Relaxed structures: CsPbCl2Br

Films of CsPbCl2Br were cut with (100) or (101) faces. Each has the bulk's composition, and bare surfaces. Indices refer to the conventional cell of the ordered crystal (P4/mbm). The in-plane lattice was held at the bulk's, and all atoms relaxed.

CsPbCl2Br (P4/mbm), relaxed in PBEsol:
{"group": "P4/mbm", "cell": {"a": 7.723, "c": 5.967}, "sites": [["Br", "2b", 0, 0, 0.5], ["Cl", "4g", 0.1789, 0.6789, 0], ["Cs", "2c", 0, 0.5, 0.5], ["Pb", "2a", 0, 0, 0]]}

CsPbCl2Br (P4/mbm), relaxed in r2SCAN:
{"group": "P4/mbm", "cell": {"a": 7.822, "c": 6.032}, "sites": [["Br", "2b", 0, 0, 0.5], ["Cl", "4g", 0.1823, 0.6823, 0], ["Cs", "2c", 0, 0.5, 0.5], ["Pb", "2a", 0, 0, 0]]}

The (100) surface of CsPbCl2Br (P4/mbm), 7.7 Å film, relaxed in HSE06:
10
Lattice="7.8727 0 0 0 6.0505 0 0 0 19.6248" pbc="T T F"
Cl 5.315 0 6.561
Pb 7.646 0 7.762
Br 0.089 3.025 7.87
Cs 4.093 3.025 8.015
Cl 2.539 0 9.503
Cl 6.475 0 10.122
Cs 0.157 3.025 11.61
Br 4.025 3.025 11.755
Pb 3.71 0 11.862
Cl 1.379 0 13.064

The (100) surface of CsPbCl2Br (P4/mbm), 7.7 Å film, relaxed in PBEsol:
10
Lattice="7.7235 0 0 0 5.9672 0 0 0 19.6248" pbc="T T F"
Cl 5.176 0 6.63
Pb 7.516 0 7.813
Br 0.104 2.984 7.935
Cs 4.043 2.984 8.058
Cl 2.471 0 9.458
Cl 6.332 0 10.167
Cs 0.181 2.984 11.567
Br 3.966 2.984 11.689
Pb 3.654 0 11.811
Cl 1.314 0 12.995

The (100) surface of CsPbCl2Br (P4/mbm), 7.7 Å film, relaxed in r2SCAN:
10
Lattice="7.8221 0 0 0 6.0323 0 0 0 19.6248" pbc="T T F"
Cl 5.261 0 6.576
Pb 7.611 0 7.753
Br 0.093 3.016 7.889
Cs 4.082 3.016 8.049
Cl 2.508 0 9.515
Cl 6.419 0 10.109
Cs 0.171 3.016 11.576
Br 4.004 3.016 11.736
Pb 3.7 0 11.872
Cl 1.35 0 13.049

The (101) surface of CsPbCl2Br (P4/mbm), 9.4 Å film, relaxed in HSE06:
20
Lattice="7.8727 0 0 0 9.9291 0 0 0 21.7722" pbc="T T F"
Cl 5.987 4.063 6.645
Pb 7.842 5.826 7.233
Br 3.353 1.205 7.386
Cs 7.568 1.068 7.85
Cl 6.234 7.543 8.449
Cl 2.169 7.397 8.592
Br 0.429 4.313 9.547
Pb 3.8 9.347 9.467
Cs 4.213 4.525 9.699
Cl 5.642 1.473 10.846
Cl 1.705 0.431 10.926
Cs 0.277 7.308 12.074
Br 4.365 7.52 12.226
Pb 7.736 2.486 12.305
Cl 6.105 4.436 13.18
Cl 2.298 4.289 13.324
Cs 3.631 0.836 13.923
Br 7.289 0.699 14.386
Pb 3.906 6.007 14.539
Cl 2.051 7.77 15.127

The (101) surface of CsPbCl2Br (P4/mbm), 9.4 Å film, relaxed in PBEsol:
20
Lattice="7.7235 0 0 0 9.7601 0 0 0 21.7722" pbc="T T F"
Cl 5.837 3.95 6.775
Pb 7.699 5.713 7.321
Br 3.297 1.234 7.436
Cs 7.432 1.047 7.941
Cl 6.112 7.434 8.559
Cl 2.11 7.22 8.685
Pb 3.763 9.191 9.49
Br 0.431 4.2 9.622
Cs 4.151 4.456 9.777
Cl 5.51 1.428 10.848
Cl 1.648 0.443 10.924
Cs 0.289 7.176 11.995
Br 4.292 7.432 12.151
Pb 7.624 2.44 12.282
Cl 5.972 4.411 13.087
Cl 2.25 4.197 13.213
Cs 3.57 0.824 13.831
Br 7.159 0.638 14.336
Pb 3.837 5.918 14.451
Cl 1.976 7.681 14.998

The (101) surface of CsPbCl2Br (P4/mbm), 9.4 Å film, relaxed in r2SCAN:
20
Lattice="7.8221 0 0 0 9.878 0 0 0 21.7722" pbc="T T F"
Cl 5.91 4.011 6.703
Pb 7.789 5.757 7.253
Br 3.371 1.225 7.393
Cs 7.529 1.005 7.878
Cl 6.18 7.453 8.516
Cl 2.096 7.368 8.662
Pb 3.806 9.296 9.469
Br 0.433 4.245 9.565
Cs 4.191 4.491 9.778
Cl 1.716 0.479 10.915
Cl 5.627 1.415 10.857
Cs 0.28 7.28 11.994
Br 4.344 7.527 12.207
Pb 7.717 2.475 12.303
Cl 6.007 4.404 13.111
Cl 2.269 4.319 13.256
Cs 3.618 0.888 13.895
Br 7.282 0.669 14.379
Pb 3.878 6.015 14.52
Cl 1.999 7.761 15.07
